Relaxed point defects in Ba4Hf2C2O7 (P4/nmm)

Each is one defect in a periodic cell, named by the atoms that it adds and removes. Nearby atoms may have rearranged, and its site needn't be the most stable one. Unless it was free, the lattice is the bulk crystal's, which may come from another functional.

C in place of one O atom (Ba32C17Hf16O55, charge -1, atomic moments summing to 0.5 μB), loosely relaxed in r2SCAN:
120
Lattice="11.8049 0 0 0 11.8049 0 0 0 15.3163" pbc="T T T"
Ba 4.416 1.479 0.011
O 7.375 1.474 0.013
Ba 10.334 1.475 0.002
Ba 1.479 4.417 0.008
O 1.474 7.376 0.013
O 7.376 7.376 0.001
Ba 10.33 7.377 0.002
Ba 1.475 10.334 0.003
Ba 7.377 10.331 0.003
O 2.958 2.959 2
O 11.797 11.797 2.002
O 2.945 0.002 2.086
O 5.91 0.001 2.07
O 8.841 0 2.073
Hf 1.476 1.476 2.109
Hf 7.377 1.475 2.102
O 0.002 2.945 2.085
O 8.844 2.95 2.07
O 5.918 2.954 2.072
Hf 4.422 4.422 2.114
Hf 10.333 4.422 2.132
O 0.001 5.91 2.071
O 2.954 5.918 2.073
O 5.912 5.912 2.071
O 8.843 5.908 2.067
Hf 1.475 7.377 2.102
Hf 7.379 7.379 2.075
O -0.001 8.841 2.072
O 2.95 8.844 2.07
O 5.908 8.843 2.066
O 8.843 8.843 2.07
Hf 4.422 10.334 2.132
Hf 10.33 10.33 2.114
Ba 7.382 4.425 4.027
Ba 4.425 7.382 4.027
Ba 10.328 7.373 4.02
Ba 7.372 10.329 4.019
Ba 10.358 1.449 4.096
Ba 4.394 1.503 4.089
Ba 1.502 4.393 4.089
O 4.433 4.433 4.106
O 10.295 4.458 4.118
O 4.458 10.295 4.117
O 10.323 10.323 4.106
Ba 1.449 10.359 4.097
O 7.378 1.475 4.243
O 1.475 7.377 4.243
O 7.377 7.377 4.239
C 1.474 1.474 4.444
Ba 7.379 1.477 6.857
Ba 1.476 7.381 6.856
Ba 7.376 7.376 6.853
C 7.372 4.433 7.019
C 4.433 7.373 7.019
C 10.322 7.383 7.021
C 7.382 10.322 7.021
C 4.522 1.469 7.08
C 10.232 1.481 7.078
C 1.468 4.522 7.079
C 1.481 10.233 7.08
Ba 1.473 1.473 7.234
C 4.416 1.47 8.33
C 10.338 1.479 8.328
C 1.471 4.417 8.329
C 7.376 4.434 8.273
C 4.433 7.376 8.273
C 10.321 7.38 8.275
C 1.479 10.339 8.33
C 7.38 10.321 8.275
Ba 4.423 4.423 8.434
Ba 10.325 4.427 8.437
Ba 4.426 10.325 8.437
Ba 10.334 10.334 8.434
O 4.434 4.434 11.047
O 10.321 10.32 11.046
O 10.321 4.435 11.051
O 4.435 10.321 11.051
O 1.475 1.476 11.171
O 7.376 1.474 11.192
O 1.475 7.378 11.191
O 7.378 7.379 11.177
Ba 4.425 1.475 11.282
Ba 10.329 1.475 11.286
Ba 1.475 4.425 11.284
Ba 7.379 4.423 11.267
Ba 4.423 7.379 11.267
Ba 10.33 7.377 11.264
Ba 1.476 10.329 11.283
Ba 7.377 10.33 11.264
Hf 1.474 1.475 13.181
Hf 7.378 1.476 13.189
O 2.961 2.959 13.207
O 5.896 2.957 13.216
O 8.856 2.961 13.219
O 11.797 2.96 13.204
Hf 4.428 4.429 13.212
Hf 10.327 4.425 13.217
O 2.958 5.897 13.216
O 5.897 5.898 13.2
O 8.86 5.897 13.214
O 11.793 5.899 13.219
Hf 1.475 7.378 13.188
Hf 7.377 7.377 13.172
O 2.96 8.857 13.219
O 5.897 8.86 13.215
O 8.857 8.857 13.203
O 11.795 8.856 13.216
Hf 4.425 10.327 13.217
Hf 10.325 10.326 13.211
O 2.96 11.797 13.203
O 5.898 11.794 13.219
O 8.855 11.794 13.215
O 11.795 11.793 13.204
O 1.474 1.473 15.286
O 4.448 4.448 15.271
Ba 7.382 4.421 15.312
O 10.333 4.425 15.282
Ba 4.421 7.381 15.312
O 4.425 10.333 15.282
O 10.31 10.311 15.271

O in place of one Ba atom (Ba31C16Hf16O57, charge -2), loosely relaxed in r2SCAN:
120
Lattice="11.8049 0 0 0 11.8049 0 0 0 15.3163" pbc="T T T"
O 7.344 1.474 0.028
Ba 1.482 4.438 0.003
Ba 7.379 4.424 -0.001
O 1.453 7.377 0.027
Ba 4.423 7.378 0.006
O 7.346 7.377 0.022
Ba 1.482 10.314 0.002
Ba 7.379 10.328 0.002
O 11.803 0.005 2.037
Hf 1.5 1.476 2.023
O 11.803 2.945 2.039
O 2.962 2.958 1.961
O 8.849 2.953 2.04
O 2.962 11.796 1.965
O 8.85 11.803 2.042
O 5.914 0.004 2.127
Hf 7.381 1.475 2.12
O 5.915 2.947 2.129
Hf 4.418 4.419 2.13
Hf 10.344 4.426 2.109
O 0.002 5.911 2.101
O 2.956 5.913 2.072
O 5.913 5.904 2.127
O 8.852 5.912 2.074
Hf 1.483 7.377 2.135
Hf 7.376 7.378 2.104
O 0.003 8.846 2.104
O 2.956 8.842 2.069
O 5.912 8.849 2.13
O 8.853 8.842 2.073
Hf 4.42 10.335 2.13
Hf 10.344 10.328 2.109
O 1.588 1.474 4.017
Ba 10.415 1.476 3.997
Ba 7.412 4.409 4.038
Ba 4.406 7.377 4.041
Ba 10.345 7.376 4.044
Ba 7.412 10.347 4.035
Ba 4.329 1.475 4.146
O 4.347 4.394 4.121
O 10.296 4.397 4.104
O 4.346 10.359 4.121
O 10.297 10.36 4.105
O 7.496 1.474 4.242
Ba 1.477 4.265 4.164
O 1.49 7.379 4.239
Ba 1.477 10.489 4.163
O 7.41 7.378 4.252
O 11.422 1.492 6.415
Ba 1.477 7.377 6.887
Ba 7.384 7.377 6.905
Ba 7.464 1.475 6.952
C 7.413 4.43 7.008
C 4.44 7.378 7.014
C 10.324 7.378 7.015
C 7.414 10.325 7.009
C 4.643 1.474 7.073
C 1.475 4.552 7.094
C 1.472 10.207 7.093
C 10.699 1.48 7.413
C 4.682 1.474 8.326
Ba 4.34 4.345 8.346
C 7.358 4.487 8.26
C 1.462 4.605 8.346
C 4.481 7.379 8.268
C 10.281 7.378 8.268
C 1.46 10.153 8.345
C 7.357 10.267 8.261
Ba 4.341 10.41 8.347
C 9.927 1.472 8.424
Ba 10.392 4.363 8.408
Ba 10.388 10.392 8.409
O 4.412 4.422 11.058
O 10.309 4.436 11.063
O 4.411 10.333 11.058
O 10.309 10.318 11.063
O 1.531 1.475 11.188
O 7.387 1.475 11.217
Ba 10.295 1.475 11.25
Ba 7.37 4.417 11.239
O 1.52 7.379 11.21
Ba 4.405 7.377 11.235
O 7.422 7.379 11.186
Ba 10.318 7.376 11.25
Ba 7.369 10.337 11.236
Ba 4.414 1.475 11.259
Ba 1.486 4.424 11.259
Ba 1.486 10.33 11.262
Hf 1.475 1.475 13.168
Hf 7.371 1.476 13.196
O 2.963 2.965 13.241
O 5.899 2.961 13.215
O 8.858 2.958 13.24
O 11.794 2.961 13.191
Hf 4.43 4.427 13.21
Hf 10.328 4.429 13.204
O 2.961 5.897 13.244
O 5.899 5.901 13.186
O 8.856 5.896 13.231
O 11.799 5.898 13.208
Hf 1.474 7.377 13.195
Hf 7.377 7.377 13.172
O 2.961 8.857 13.247
O 5.899 8.854 13.185
O 8.856 8.859 13.234
O 11.798 8.856 13.207
Hf 4.43 10.327 13.21
Hf 10.329 10.325 13.204
O 2.963 11.79 13.239
O 5.9 11.793 13.217
O 8.858 11.796 13.238
O 11.794 11.794 13.192
O 1.444 1.473 15.263
Ba 4.441 1.477 15.309
Ba 10.327 1.477 15.301
O 10.345 4.445 15.278
O 4.486 4.454 15.285
Ba 10.335 7.378 15.309
O 4.486 10.304 15.285
O 10.345 10.312 15.278

O in place of one Ba atom (Ba31C16Hf16O57, charge -4), loosely relaxed in r2SCAN:
120
Lattice="11.8049 0 0 0 11.8049 0 0 0 15.3163" pbc="T T T"
O 1.447 1.505 0
Ba 4.335 1.567 0.017
Ba 10.331 7.374 0.049
O 4.507 10.439 0.016
O 7.243 1.393 0.059
Ba 10.267 1.479 0.122
Ba 1.466 4.436 0.069
Ba 7.363 4.389 0.094
Ba 4.421 7.437 0.119
Ba 1.515 10.34 0.089
O 11.791 2.95 2.047
O 2.856 3.047 2.03
O 2.935 5.927 2.033
O 2.911 8.834 2.047
O 2.739 11.668 2.029
O 0.005 0.009 2.058
O 9.012 0.097 2.064
O 8.852 2.971 2.052
O 6.072 3.194 2.06
Hf 10.302 4.394 2.143
O 0 5.908 2.085
O 5.902 5.927 2.058
O 8.849 5.911 2.077
Hf 1.5 7.4 2.079
Hf 7.337 7.391 2.086
O 5.831 8.71 2.065
O 0.003 8.841 2.07
O 8.868 8.828 2.071
Hf 10.334 10.375 2.144
Hf 7.052 1.298 2.215
Hf 1.534 1.466 2.152
Hf 4.442 4.38 2.219
O 6.657 11.078 2.186
O 5.046 0.898 2.298
Hf 4.629 10.676 2.263
Ba 10.271 1.5 3.983
Ba 1.512 4.424 4.006
Ba 7.375 4.385 4.003
Ba 10.357 7.349 3.99
Ba 4.417 7.465 3.98
Ba 1.592 10.331 3.993
O 10.326 4.451 4.14
O 4.37 4.675 4.146
O 4.407 10.177 4.148
O 10.341 10.273 4.144
O 1.286 1.506 4.209
O 7.523 1.454 4.236
Ba 7.595 10.172 4.194
O 1.46 7.37 4.26
O 7.414 7.354 4.276
Ba 7.174 1.445 6.681
Ba 1.543 1.473 6.69
Ba 1.469 7.379 6.82
Ba 7.348 7.332 6.857
C 10.259 1.454 7.035
C 1.44 4.418 7.037
C 10.31 7.376 7.023
C 1.476 10.336 7.047
C 7.353 4.378 7.052
C 4.412 7.406 7.056
C 4.348 1.536 7.203
C 7.344 10.318 7.154
C 10.305 1.47 8.29
C 1.446 4.456 8.29
C 7.347 4.455 8.304
C 4.408 7.367 8.31
C 10.309 7.367 8.277
C 1.451 10.311 8.3
Ba 10.3 4.38 8.434
C 7.352 10.294 8.406
C 4.415 1.453 8.453
Ba 4.395 4.409 8.453
Ba 4.4 10.342 8.477
Ba 10.313 10.359 8.452
O 4.414 4.423 11.041
O 10.287 4.391 11.033
O 10.308 10.349 11.039
O 4.391 10.31 11.069
O 1.485 1.484 11.208
O 1.513 7.424 11.179
O 7.364 7.411 11.18
Ba 4.397 1.482 11.348
O 7.422 1.527 11.254
Ba 10.278 1.476 11.307
Ba 1.471 4.411 11.289
Ba 7.351 4.381 11.312
Ba 4.414 7.403 11.304
Ba 10.308 7.381 11.275
Ba 1.492 10.349 11.306
Ba 7.357 10.332 11.326
O 2.944 0.003 13.241
Hf 1.439 1.484 13.218
O 2.917 2.999 13.209
O 5.874 2.966 13.238
O 11.776 2.969 13.194
Hf 10.312 4.429 13.243
O 2.943 5.91 13.194
O 5.887 5.903 13.188
O 8.854 5.898 13.167
O 11.786 5.902 13.153
Hf 1.469 7.39 13.186
Hf 7.369 7.365 13.184
O 8.877 8.842 13.185
O 5.889 8.864 13.241
O 11.789 8.861 13.169
Hf 10.338 10.33 13.239
O 5.886 11.802 13.156
O 11.784 11.802 13.198
Hf 7.354 1.472 13.267
O 8.844 2.958 13.301
Hf 4.411 4.456 13.266
O 2.957 8.875 13.279
Hf 4.427 10.348 13.311
O 8.849 11.794 13.253
O 4.406 4.463 15.281
O 10.348 4.486 15.271
O 1.418 7.361 15.296
O 7.413 7.36 15.304
Ba 7.441 10.268 15.311
O 10.35 10.285 15.273

O in place of one Ba atom (Ba31C16Hf16O57, charge -1, atomic moments summing to 0.8 μB), loosely relaxed in r2SCAN:
120
Lattice="11.8049 0 0 0 11.8049 0 0 0 15.3163" pbc="T T T"
O 7.347 1.473 0.025
Ba 1.478 4.455 0.001
O 1.454 7.376 0.028
Ba 4.422 7.379 0.005
O 7.348 7.375 0.027
Ba 7.376 10.325 0.005
O 8.849 0.001 2.045
O 11.803 0.01 2.029
Hf 1.49 1.473 2.017
O 11.803 2.94 2.031
O 2.951 2.953 1.974
O 8.847 2.951 2.043
O 2.951 11.801 1.976
O 5.909 0.006 2.125
Hf 7.376 1.474 2.12
O 5.912 2.946 2.126
Hf 4.42 4.422 2.127
Hf 10.341 4.428 2.109
O 0.002 5.908 2.102
O 2.952 5.911 2.075
O 5.909 5.902 2.125
O 8.85 5.91 2.08
Hf 1.481 7.377 2.136
Hf 7.375 7.379 2.111
O 0.003 8.848 2.103
O 2.952 8.844 2.07
O 8.852 8.844 2.076
O 5.907 8.851 2.127
Hf 4.42 10.333 2.127
Hf 10.339 10.326 2.109
O 1.582 1.479 4.016
Ba 10.39 1.475 3.978
Ba 7.414 4.41 4.046
Ba 4.406 7.38 4.041
Ba 10.342 7.378 4.047
Ba 7.413 10.345 4.037
Ba 4.352 1.474 4.145
O 4.339 4.381 4.12
O 10.303 4.382 4.104
O 4.339 10.365 4.12
O 10.304 10.37 4.104
O 7.489 1.476 4.249
Ba 1.472 4.3 4.157
O 1.487 7.382 4.242
Ba 1.474 10.455 4.154
O 7.405 7.378 4.253
O 11.485 1.494 6.382
Ba 1.482 7.377 6.897
Ba 7.381 7.376 6.91
Ba 7.468 1.477 6.959
C 7.431 4.422 7.012
C 4.442 7.376 7.014
C 10.328 7.378 7.024
C 7.432 10.333 7.014
C 4.662 1.474 7.072
C 1.47 4.54 7.091
C 1.467 10.219 7.09
C 10.778 1.482 7.381
C 4.689 1.474 8.326
Ba 4.344 4.346 8.342
C 7.366 4.483 8.264
C 1.457 4.588 8.344
C 4.476 7.377 8.268
C 10.283 7.377 8.277
C 1.456 10.168 8.342
C 7.365 10.271 8.265
Ba 4.344 10.408 8.341
C 9.998 1.474 8.393
Ba 10.389 4.402 8.422
Ba 10.388 10.354 8.422
O 4.415 4.425 11.061
O 10.315 4.433 11.066
O 4.415 10.33 11.061
O 10.315 10.322 11.067
O 1.474 1.474 11.182
O 7.384 1.476 11.209
Ba 7.365 4.43 11.242
O 1.508 7.378 11.21
Ba 4.411 7.377 11.235
O 7.409 7.378 11.193
Ba 7.365 10.323 11.238
Ba 4.442 1.476 11.255
Ba 10.29 1.476 11.256
Ba 1.482 4.448 11.264
Ba 10.311 7.377 11.262
Ba 1.481 10.306 11.265
Hf 1.475 1.475 13.169
Hf 7.371 1.476 13.198
O 2.956 2.958 13.219
O 5.896 2.958 13.214
O 8.859 2.953 13.234
O 11.795 2.955 13.202
Hf 4.427 4.427 13.204
Hf 10.325 4.431 13.207
O 2.957 5.896 13.243
O 5.894 5.898 13.201
O 8.855 5.895 13.232
O 11.797 5.898 13.214
Hf 1.473 7.377 13.198
Hf 7.372 7.376 13.182
O 2.958 8.858 13.245
O 5.896 8.857 13.199
O 8.853 8.861 13.235
O 11.796 8.856 13.213
Hf 4.426 10.326 13.205
Hf 10.325 10.323 13.206
O 2.956 11.797 13.217
O 5.898 11.795 13.214
O 8.857 11.799 13.232
O 11.794 11.801 13.202
O 1.464 1.475 15.257
Ba 4.452 1.475 15.308
Ba 10.305 1.477 15.301
O 4.465 4.437 15.287
Ba 7.377 4.426 15.314
O 10.34 4.441 15.279
Ba 10.33 7.378 15.313
Ba 1.48 10.297 15.315
O 4.467 10.321 15.285
O 10.341 10.318 15.278

O in place of one Ba atom (Ba31C16Hf16O57, charge -3, atomic moments summing to 0.9 μB), loosely relaxed in r2SCAN:
120
Lattice="11.8049 0 0 0 11.8049 0 0 0 15.3163" pbc="T T T"
O 1.456 1.493 0.014
Ba 4.362 1.534 0.016
O 1.426 7.375 0
O 7.402 7.376 -0.001
Ba 10.327 7.375 0.036
O 4.473 10.41 0.008
O 7.262 1.421 0.06
Ba 10.291 1.479 0.097
Ba 1.469 4.431 0.056
Ba 7.361 4.412 0.069
Ba 4.422 7.414 0.091
Ba 1.488 10.342 0.069
O 2.9 2.996 2.035
O 2.926 5.914 2.039
O 2.932 8.849 2.05
O 2.753 11.664 2.042
O 11.794 0.012 2.06
O 8.965 0.088 2.066
O 8.84 2.952 2.056
O 11.804 2.961 2.053
O 6.065 3.162 2.057
Hf 10.305 4.401 2.136
O 5.902 5.928 2.058
O 8.846 5.917 2.082
O 11.801 5.914 2.091
Hf 1.497 7.399 2.089
Hf 7.338 7.392 2.089
O 5.832 8.741 2.08
O 11.8 8.844 2.084
O 8.843 8.851 2.076
Hf 10.324 10.372 2.129
O 6.509 11.207 2.116
Hf 7.191 1.396 2.204
Hf 1.522 1.462 2.155
Hf 4.444 4.381 2.2
Hf 4.515 10.526 2.252
O 5.138 0.8 2.428
Ba 10.297 1.499 4.004
Ba 1.518 4.418 4.011
Ba 7.372 4.418 4.02
Ba 4.411 7.417 4.005
Ba 10.344 7.356 3.999
Ba 1.529 10.325 4.014
O 10.314 4.45 4.128
O 4.384 4.665 4.129
O 4.378 10.117 4.147
O 10.312 10.282 4.126
O 1.281 1.494 4.213
O 7.569 1.473 4.235
Ba 7.534 10.213 4.156
O 1.454 7.375 4.26
O 7.413 7.373 4.274
Ba 1.553 1.479 6.705
Ba 7.209 1.462 6.7
Ba 1.473 7.38 6.835
Ba 7.358 7.348 6.869
C 10.273 1.461 7.037
C 1.442 4.425 7.034
C 10.319 7.385 7.016
C 1.467 10.339 7.048
C 7.365 4.396 7.052
C 4.419 7.396 7.059
C 7.363 10.326 7.118
C 4.362 1.559 7.19
C 10.318 1.477 8.292
C 1.452 4.459 8.288
C 7.356 4.466 8.304
C 4.411 7.37 8.313
C 10.312 7.373 8.271
C 1.455 10.31 8.302
C 4.45 1.442 8.436
Ba 10.311 4.393 8.43
C 7.357 10.3 8.37
Ba 10.315 10.357 8.443
Ba 4.4 4.408 8.451
Ba 4.404 10.344 8.467
O 10.296 4.397 11.042
O 10.312 10.353 11.042
O 4.412 4.426 11.053
O 4.397 10.314 11.072
O 1.481 1.485 11.217
O 7.41 1.512 11.248
O 1.501 7.409 11.193
O 7.36 7.398 11.188
Ba 4.406 1.48 11.329
Ba 10.291 1.479 11.301
Ba 1.471 4.414 11.288
Ba 7.353 4.392 11.3
Ba 4.412 7.395 11.304
Ba 10.314 7.378 11.277
Ba 1.487 10.348 11.3
Ba 7.356 10.342 11.316
O 2.944 0.001 13.24
Hf 1.446 1.483 13.224
O 2.93 2.981 13.225
O 5.878 2.964 13.237
O 11.78 2.967 13.208
Hf 10.316 4.43 13.238
O 2.941 5.906 13.208
O 5.89 5.9 13.2
O 8.852 5.898 13.182
O 11.787 5.901 13.176
Hf 1.466 7.384 13.195
Hf 7.369 7.367 13.186
O 8.867 8.848 13.185
O 5.89 8.864 13.236
O 11.789 8.862 13.18
Hf 10.332 10.33 13.228
O 5.884 11.802 13.18
O 8.85 11.798 13.25
O 11.784 11.801 13.209
Hf 7.357 1.475 13.256
O 8.845 2.959 13.285
Hf 4.412 4.448 13.261
O 2.951 8.871 13.269
Hf 4.421 10.342 13.294
O 4.411 4.451 15.285
O 10.335 4.473 15.277
Ba 7.425 10.282 15.284
O 10.335 10.29 15.272

O in place of one Hf atom (Ba32C16Hf15O57, charge -2, atomic moments summing to 1.8 μB), loosely relaxed in r2SCAN:
120
Lattice="11.8049 0 0 0 11.8049 0 0 0 15.3163" pbc="T T T"
O 7.377 1.466 0.047
O 4.416 4.407 0.012
Ba 7.376 4.398 0.019
O 10.344 4.41 0.012
Ba 4.413 7.365 0.031
Ba 10.349 7.37 0.034
O 4.428 10.335 0.018
Ba 7.381 10.347 0.03
O 10.341 10.341 0.019
O 1.475 7.369 0.059
O 7.384 7.38 0.057
O 1.472 1.463 0.246
Hf 7.379 1.471 2.075
O 5.917 2.948 2.129
O 8.843 2.947 2.127
O 2.957 5.911 2.135
O 5.913 5.903 2.108
O 8.847 5.904 2.109
O 11.803 5.912 2.137
Hf 1.478 7.37 2.088
Hf 7.381 7.373 2.111
O 0.002 8.838 2.135
O 2.953 8.838 2.135
O 5.913 8.84 2.118
O 8.849 8.842 2.119
O 5.916 11.799 2.136
O 8.844 11.799 2.133
Hf 1.478 1.472 2.211
O 0.002 2.947 2.199
O 2.954 2.944 2.197
Hf 4.422 4.415 2.151
Hf 10.338 4.416 2.155
Hf 4.424 10.329 2.16
Hf 10.337 10.33 2.157
O 0.003 11.799 2.202
O 2.955 11.799 2.2
Ba 4.459 1.473 4.078
Ba 10.302 1.477 4.073
Ba 1.478 4.446 4.071
Ba 7.382 4.412 4.057
Ba 4.426 7.371 4.055
Ba 10.337 7.367 4.055
Ba 1.481 10.304 4.078
Ba 7.377 10.333 4.055
O 4.457 4.448 4.151
O 10.298 4.449 4.154
O 4.455 10.298 4.159
O 10.307 10.302 4.159
O 7.38 1.471 4.297
O 1.479 7.377 4.299
O 7.381 7.371 4.281
O 1.479 1.47 4.391
Ba 7.376 1.476 6.911
Ba 1.477 7.389 6.909
Ba 7.382 7.367 6.889
Ba 1.478 1.5 6.954
C 7.38 4.426 7.045
C 4.432 7.384 7.047
C 10.33 7.383 7.05
C 7.379 10.322 7.047
C 4.441 1.479 7.096
C 10.317 1.477 7.087
C 1.477 4.428 7.076
C 1.477 10.325 7.111
C 10.3 1.44 8.341
C 7.386 4.432 8.299
C 1.482 4.641 8.313
C 4.445 7.372 8.301
C 10.315 7.363 8.304
C 7.378 10.314 8.301
C 4.44 1.451 8.351
C 1.475 10.369 8.365
Ba 4.412 4.413 8.49
Ba 10.357 4.406 8.492
Ba 4.429 10.327 8.499
Ba 10.328 10.318 8.498
O 1.418 2.107 9.769
O 1.458 1.136 10.663
O 4.519 4.524 11.053
O 10.257 4.506 11.062
O 4.497 10.233 11.071
O 10.25 10.224 11.067
O 7.384 1.469 11.231
O 7.384 7.389 11.219
Ba 7.375 4.412 11.296
O 1.474 7.391 11.257
Ba 4.437 7.365 11.307
Ba 10.325 7.369 11.304
Ba 7.379 10.331 11.301
Ba 4.334 1.469 11.404
Ba 10.406 1.461 11.395
Ba 1.484 4.457 11.385
Ba 1.473 10.28 11.409
O 11.705 3.046 13.1
O 3.046 3.059 13.097
O 3.034 11.68 13.13
O 11.715 11.689 13.121
Hf 7.378 1.473 13.22
Hf 4.44 4.43 13.236
Hf 10.314 4.433 13.243
Hf 7.378 7.368 13.224
Hf 10.315 10.303 13.248
O 5.92 2.964 13.254
O 8.837 2.965 13.26
O 2.974 5.918 13.266
O 5.924 5.921 13.281
O 8.842 5.915 13.262
O 11.791 5.908 13.269
Hf 1.48 7.368 13.257
O 2.978 8.821 13.283
O 5.919 8.84 13.268
O 8.842 8.839 13.289
O 11.781 8.821 13.28
Hf 4.444 10.301 13.251
O 5.905 11.788 13.255
O 8.843 11.781 13.257
Ba 4.212 1.474 15.201
Ba 10.542 1.467 15.206
Ba 1.483 4.19 15.191
Ba 1.475 10.536 15.212

O in place of one Hf atom (Ba32C16Hf15O57, charge -4), loosely relaxed in r2SCAN:
120
Lattice="11.8049 0 0 0 11.8049 0 0 0 15.3163" pbc="T T T"
O 4.406 4.434 0.023
Ba 7.372 4.402 0.012
O 10.336 4.437 0.022
O 1.473 7.36 0.045
Ba 4.397 7.369 0.009
Ba 10.347 7.371 0.008
O 4.416 10.338 0.027
Ba 7.374 10.344 0.024
O 10.326 10.335 0.027
O 7.376 1.46 0.067
O 7.377 7.374 0.07
O 1.477 1.462 0.245
Hf 7.373 1.47 2.096
O 5.912 2.952 2.131
O 8.832 2.955 2.138
O 2.95 5.915 2.149
O 5.907 5.906 2.12
O 8.839 5.906 2.126
O 11.794 5.918 2.143
Hf 1.471 7.373 2.074
Hf 7.372 7.375 2.109
O 2.947 8.837 2.134
O 5.904 8.841 2.119
O 8.843 8.84 2.125
O 11.799 8.835 2.129
Hf 1.47 1.471 2.21
O 2.951 2.95 2.186
O 11.797 2.951 2.178
Hf 4.414 4.416 2.156
Hf 10.332 4.415 2.154
Hf 4.414 10.335 2.164
Hf 10.331 10.334 2.163
O 2.95 11.798 2.203
O 5.912 11.796 2.151
O 8.834 11.795 2.156
O 11.796 11.797 2.196
Ba 4.411 7.376 4.05
Ba 4.392 1.481 4.103
Ba 10.352 1.481 4.093
Ba 1.467 4.406 4.085
Ba 7.37 4.41 4.058
Ba 10.338 7.376 4.056
Ba 1.465 10.34 4.102
Ba 7.37 10.328 4.054
O 4.456 4.439 4.162
O 10.309 4.441 4.161
O 4.447 10.285 4.17
O 10.313 10.284 4.169
O 7.368 1.479 4.299
O 1.469 7.38 4.303
O 7.373 7.37 4.301
O 1.464 1.483 4.351
Ba 7.374 1.462 6.889
Ba 7.368 7.341 6.898
Ba 1.467 7.386 6.899
C 7.392 4.406 7.049
C 4.421 7.383 7.045
C 10.32 7.369 7.043
C 7.372 10.305 7.047
C 10.301 1.444 7.067
C 4.411 1.451 7.071
C 1.475 4.467 7.066
C 1.46 10.271 7.113
Ba 1.467 1.512 7.398
C 4.731 1.4 8.283
C 10.053 1.415 8.297
C 7.349 4.443 8.302
C 1.45 4.67 8.303
C 4.445 7.316 8.297
C 10.29 7.335 8.295
C 7.375 10.236 8.299
C 1.479 10.332 8.366
Ba 4.36 4.331 8.547
Ba 10.356 4.353 8.541
Ba 4.427 10.305 8.505
Ba 10.322 10.307 8.507
O 0.754 1.814 9.922
O 2.239 1.846 9.889
O 4.545 4.501 11.075
O 10.2 4.501 11.073
O 4.531 10.226 11.055
O 10.224 10.228 11.054
O 7.368 7.375 11.205
O 1.469 7.513 11.208
O 7.373 1.477 11.254
Ba 1.472 4.099 11.34
Ba 7.371 4.423 11.305
Ba 4.407 7.367 11.302
Ba 10.341 7.369 11.294
Ba 7.375 10.32 11.304
Ba 4.416 1.456 11.376
Ba 10.35 1.459 11.376
Ba 1.472 10.472 11.403
O 3.074 3.037 13.147
O 11.676 3.039 13.147
O 3.067 11.7 13.107
O 11.684 11.698 13.116
Hf 7.376 1.471 13.243
Hf 4.433 4.437 13.233
Hf 10.313 4.437 13.23
O 2.966 5.918 13.229
O 11.781 5.921 13.233
Hf 1.473 7.369 13.179
Hf 7.375 7.372 13.205
Hf 4.434 10.309 13.241
Hf 10.314 10.308 13.242
O 5.925 2.973 13.285
O 8.823 2.972 13.285
O 5.917 5.917 13.292
O 8.833 5.918 13.289
O 2.973 8.834 13.286
O 5.918 8.834 13.288
O 8.829 8.833 13.282
O 11.775 8.831 13.285
O 5.928 11.77 13.278
O 8.824 11.772 13.273
Ba 4.18 1.47 15.165
Ba 10.57 1.472 15.17
Ba 1.47 4.185 15.17
Ba 1.47 10.554 15.179
